Relaxed surfaces of Bi2Ti (Fddd)

Miller indices refer to the conventional cell with roughly a = 5.9 Å, b = 10.3 Å, c = 19.8 Å. A slab's termination, or an adsorbate's site, needn't be the most stable one. Unless it was free, the lattice is the bulk crystal's, which may come from another functional.

A (111) slab (16 Bi and 8 Ti atoms), relaxed in r2SCAN:
24
Lattice="5.884 0 0 -1.4283 10.1394 0 0 0 24.0169" pbc="T T F"
Bi 4.367 9.972 7.413
Bi 4.347 6.914 7.894
Bi 0.128 3.468 8.026
Ti 2.911 3.985 8.506
Bi 2.846 1.171 8.973
Bi 1.444 6.33 9.499
Ti -0.087 8.825 9.692
Ti 2.984 8.912 9.753
Ti 1.423 3.537 10.78
Bi -0.132 0.982 10.919
Bi 4.336 4.317 11.021
Bi 4.348 7.316 11.812
Bi 1.366 9.197 12.205
Bi 2.806 2.057 12.996
Bi 1.39 5.392 13.098
Ti -0.166 2.836 13.237
Ti 2.729 7.601 14.264
Ti -0.084 7.688 14.325
Bi 5.698 0.043 14.518
Bi 4.296 5.202 15.044
Ti 4.231 2.389 15.511
Bi 1.129 2.906 15.991
Bi 1.366 9.599 16.123
Bi 1.346 6.54 16.604

A (111) slab with H added as an adsorbate (32 Bi, 1 H and 16 Ti atoms), relaxed in r2SCAN with the first 24 atoms held:
49
Lattice="4.4557 10.1394 0 -11.768 0 0 0 0 24.0169" pbc="T T F"
Bi -1.517 9.972 6.163
Bi 4.367 9.972 6.163
Bi -7.421 6.914 6.644
Bi -1.537 6.914 6.644
Bi -5.756 3.468 6.776
Bi 0.128 3.468 6.776
Ti -8.857 3.985 7.256
Ti -2.973 3.985 7.256
Bi -8.922 1.171 7.723
Bi -3.038 1.171 7.723
Bi -4.44 6.33 8.249
Bi 1.444 6.33 8.249
Ti -5.971 8.825 8.442
Ti -0.087 8.825 8.442
Ti -2.9 8.912 8.503
Ti 2.984 8.912 8.503
Ti -4.461 3.537 9.53
Ti 1.423 3.537 9.53
Bi -6.016 0.982 9.669
Bi -0.132 0.982 9.669
Bi -7.432 4.317 9.771
Bi -1.548 4.317 9.771
Bi -7.42 7.316 10.562
Bi -1.536 7.316 10.562
Bi -4.515 9.181 10.96
Bi 1.358 9.16 10.966
Bi -3.076 2.022 11.712
Bi -8.972 2.048 11.764
Bi -4.488 5.405 11.846
Bi 1.383 5.387 11.859
Ti -0.167 2.818 11.968
Ti -6.046 2.876 11.961
Ti 2.763 7.57 13.029
Bi -6.031 0.132 13.12
Ti -3.076 7.596 13.062
Ti -5.965 7.671 13.091
Ti -0.187 7.667 13.109
Bi -0.203 0.002 13.331
Bi -1.606 5.061 13.678
Bi -7.424 5.204 13.855
H -1.654 7.818 14.237
Ti -1.663 2.304 14.254
Ti -7.527 2.377 14.252
Bi -4.732 2.801 14.727
Bi 1.118 2.965 14.726
Bi -4.511 9.624 14.833
Bi 1.354 9.572 14.882
Bi 1.329 6.433 15.293
Bi -4.546 6.599 15.391

A (111) slab with H added as an adsorbate (32 Bi, 1 H and 16 Ti atoms), relaxed in r2SCAN with the first 24 atoms held:
49
Lattice="4.4557 10.1394 0 -11.768 0 0 0 0 24.0169" pbc="T T F"
Bi -1.517 9.972 6.163
Bi 4.367 9.972 6.163
Bi -7.421 6.914 6.644
Bi -1.537 6.914 6.644
Bi -5.756 3.468 6.776
Bi 0.128 3.468 6.776
Ti -8.857 3.985 7.256
Ti -2.973 3.985 7.256
Bi -8.922 1.171 7.723
Bi -3.038 1.171 7.723
Bi -4.44 6.33 8.249
Bi 1.444 6.33 8.249
Ti -5.971 8.825 8.442
Ti -0.087 8.825 8.442
Ti -2.9 8.912 8.503
Ti 2.984 8.912 8.503
Ti -4.461 3.537 9.53
Ti 1.423 3.537 9.53
Bi -6.016 0.982 9.669
Bi -0.132 0.982 9.669
Bi -7.432 4.317 9.771
Bi -1.548 4.317 9.771
Bi -7.42 7.316 10.562
Bi -1.536 7.316 10.562
Bi 1.353 9.212 10.941
Bi -4.515 9.198 10.951
Bi -8.955 2.058 11.739
Bi -3.062 2.065 11.739
Bi 1.406 5.417 11.824
Bi -4.529 5.384 11.938
Ti -6.038 2.833 11.988
Ti -0.142 2.85 11.99
Ti -3.143 7.656 13.025
Ti 2.7 7.661 13.008
Ti -5.995 7.736 13.081
Ti -0.092 7.702 13.06
Bi -6.089 0.069 13.177
Bi -0.17 0.085 13.26
Bi -1.503 5.214 13.818
Bi -7.597 5.287 13.841
Ti -1.632 2.417 14.264
Ti -7.632 2.455 14.337
Bi -4.673 3.272 14.573
Bi 1.121 2.904 14.783
Bi -4.505 9.726 14.826
Bi 1.293 9.685 14.819
Bi -4.592 6.58 15.333
Bi 1.336 6.65 15.393
H -6.51 1.789 15.521

A (111) slab with N added as an adsorbate (32 Bi, 1 N and 16 Ti atoms), relaxed in r2SCAN with the first 24 atoms held:
49
Lattice="4.4557 10.1394 0 -11.768 0 0 0 0 24.0169" pbc="T T F"
Bi -1.517 9.972 6.163
Bi 4.367 9.972 6.163
Bi -7.421 6.914 6.644
Bi -1.537 6.914 6.644
Bi -5.756 3.468 6.776
Bi 0.128 3.468 6.776
Ti -8.857 3.985 7.256
Ti -2.973 3.985 7.256
Bi -8.922 1.171 7.723
Bi -3.038 1.171 7.723
Bi -4.44 6.33 8.249
Bi 1.444 6.33 8.249
Ti -5.971 8.825 8.442
Ti -0.087 8.825 8.442
Ti -2.9 8.912 8.503
Ti 2.984 8.912 8.503
Ti -4.461 3.537 9.53
Ti 1.423 3.537 9.53
Bi -6.016 0.982 9.669
Bi -0.132 0.982 9.669
Bi -7.432 4.317 9.771
Bi -1.548 4.317 9.771
Bi -7.42 7.316 10.562
Bi -1.536 7.316 10.562
Bi -4.528 9.209 10.925
Bi 1.363 9.204 11.015
Bi -8.961 2.017 11.742
Bi -3.08 2.11 11.777
Bi 1.373 5.376 11.75
Bi -4.553 5.464 11.761
Ti -0.133 2.822 11.986
Ti -6.058 2.87 12.016
Ti -3.179 7.638 13.008
Ti 2.732 7.568 13.016
Ti -0.055 7.547 13.111
Ti -5.951 7.72 13.081
Bi -5.941 0.041 13.234
Bi -0.239 0.051 13.404
Bi -7.506 5.146 13.67
Bi -1.768 5.259 13.919
Ti -7.612 2.386 14.284
Ti -1.669 2.357 14.259
N 1.417 7.461 14.325
Bi 1.211 3.152 14.749
Bi -4.458 9.735 14.762
Bi -4.897 3.254 14.886
Bi -3.608 0.444 15.28
Bi -4.562 6.658 15.402
Bi 0.553 6.034 15.799

A (111) slab with N added as an adsorbate (32 Bi, 1 N and 16 Ti atoms), relaxed in r2SCAN with the first 24 atoms held:
49
Lattice="4.4557 10.1394 0 -11.768 0 0 0 0 24.0169" pbc="T T F"
Bi -1.517 9.972 6.163
Bi 4.367 9.972 6.163
Bi -7.421 6.914 6.644
Bi -1.537 6.914 6.644
Bi -5.756 3.468 6.776
Bi 0.128 3.468 6.776
Ti -8.857 3.985 7.256
Ti -2.973 3.985 7.256
Bi -8.922 1.171 7.723
Bi -3.038 1.171 7.723
Bi -4.44 6.33 8.249
Bi 1.444 6.33 8.249
Ti -5.971 8.825 8.442
Ti -0.087 8.825 8.442
Ti -2.9 8.912 8.503
Ti 2.984 8.912 8.503
Ti -4.461 3.537 9.53
Ti 1.423 3.537 9.53
Bi -6.016 0.982 9.669
Bi -0.132 0.982 9.669
Bi -7.432 4.317 9.771
Bi -1.548 4.317 9.771
Bi -7.42 7.316 10.562
Bi -1.536 7.316 10.562
Bi 1.389 9.196 10.941
Bi -4.495 9.19 10.969
Bi -8.98 2.064 11.716
Bi -3.09 2.066 11.765
Bi -4.594 5.461 11.751
Bi 1.297 5.382 11.942
Ti -6.06 2.839 12.006
Ti -0.176 2.817 11.971
Ti 2.819 7.615 12.993
Bi -6.036 0.149 13.136
Ti -6.023 7.71 13.071
Bi -0.096 0.058 13.206
Ti -3.088 7.562 13.2
Ti -0.071 7.734 13.188
Bi -7.439 5.215 13.826
N -1.506 6.969 13.984
Bi -2.541 4.84 14.098
Ti -7.703 2.396 14.242
Ti -1.654 2.169 14.28
Bi 1.017 3.078 14.709
Bi -4.498 9.696 14.828
Bi 1.458 9.663 14.937
Bi -4.988 2.672 14.975
Bi 1.697 6.636 15.394
Bi -4.87 6.731 15.527

A (111) slab with N added as an adsorbate (32 Bi, 1 N and 16 Ti atoms), relaxed in r2SCAN with the first 24 atoms held:
49
Lattice="4.4557 10.1394 0 -11.768 0 0 0 0 24.0169" pbc="T T F"
Bi -1.517 9.972 6.163
Bi 4.367 9.972 6.163
Bi -7.421 6.914 6.644
Bi -1.537 6.914 6.644
Bi -5.756 3.468 6.776
Bi 0.128 3.468 6.776
Ti -8.857 3.985 7.256
Ti -2.973 3.985 7.256
Bi -8.922 1.171 7.723
Bi -3.038 1.171 7.723
Bi -4.44 6.33 8.249
Bi 1.444 6.33 8.249
Ti -5.971 8.825 8.442
Ti -0.087 8.825 8.442
Ti -2.9 8.912 8.503
Ti 2.984 8.912 8.503
Ti -4.461 3.537 9.53
Ti 1.423 3.537 9.53
Bi -6.016 0.982 9.669
Bi -0.132 0.982 9.669
Bi -7.432 4.317 9.771
Bi -1.548 4.317 9.771
Bi -7.42 7.316 10.562
Bi -1.536 7.316 10.562
Bi 1.365 9.176 10.936
Bi -4.564 9.223 10.955
Bi -3.045 2.04 11.671
Bi -8.954 2.059 11.724
Bi -4.432 5.437 11.808
Bi 1.28 5.404 11.903
Ti -5.983 2.856 11.996
Ti -0.169 2.891 12
Ti -3.108 7.686 13.003
Ti -0.174 7.744 13.1
Bi -6.014 0.093 13.156
Ti 2.708 7.657 13.155
Ti -6.026 7.781 13.156
Bi -7.217 5.118 13.704
N -7.591 8.552 13.721
Bi -1.721 5.289 13.869
Bi 0.14 0.746 14.032
Ti -7.501 2.409 14.242
Ti -2.038 2.471 14.229
Bi 1.489 3.619 14.584
Bi 1.181 9.859 14.792
Bi -4.853 2.9 14.925
Bi -4.251 9.74 14.923
Bi -4.464 6.719 15.417
Bi 1.113 6.676 15.461

A (111) slab (32 Bi and 16 Ti atoms), relaxed in r2SCAN with the first 24 atoms held:
48
Lattice="4.4557 10.1394 0 -11.768 0 0 0 0 24.0169" pbc="T T F"
Bi -1.517 9.972 6.163
Bi 4.367 9.972 6.163
Bi -7.421 6.914 6.644
Bi -1.537 6.914 6.644
Bi -5.756 3.468 6.776
Bi 0.128 3.468 6.776
Ti -8.857 3.985 7.256
Ti -2.973 3.985 7.256
Bi -8.922 1.171 7.723
Bi -3.038 1.171 7.723
Bi -4.44 6.33 8.249
Bi 1.444 6.33 8.249
Ti -5.971 8.825 8.442
Ti -0.087 8.825 8.442
Ti -2.9 8.912 8.503
Ti 2.984 8.912 8.503
Ti -4.461 3.537 9.53
Ti 1.423 3.537 9.53
Bi -6.016 0.982 9.669
Bi -0.132 0.982 9.669
Bi -7.432 4.317 9.771
Bi -1.548 4.317 9.771
Bi -7.42 7.316 10.562
Bi -1.536 7.316 10.562
Bi -4.521 9.196 10.953
Bi 1.366 9.194 10.955
Bi -8.96 2.053 11.747
Bi -3.073 2.053 11.743
Bi -4.495 5.391 11.845
Bi 1.392 5.39 11.837
Ti -6.046 2.832 11.986
Ti -0.163 2.833 11.989
Ti -3.157 7.601 13.011
Ti 2.731 7.593 13.01
Ti -5.967 7.68 13.07
Ti -0.083 7.675 13.069
Bi -6.066 0.041 13.26
Bi -0.195 0.037 13.283
Bi -7.467 5.199 13.796
Bi -1.602 5.202 13.788
Ti -7.537 2.386 14.26
Ti -1.649 2.386 14.266
Bi -4.747 2.873 14.741
Bi 1.137 2.918 14.745
Bi -4.536 9.604 14.868
Bi 1.344 9.581 14.88
Bi 1.35 6.497 15.336
Bi -4.527 6.55 15.356
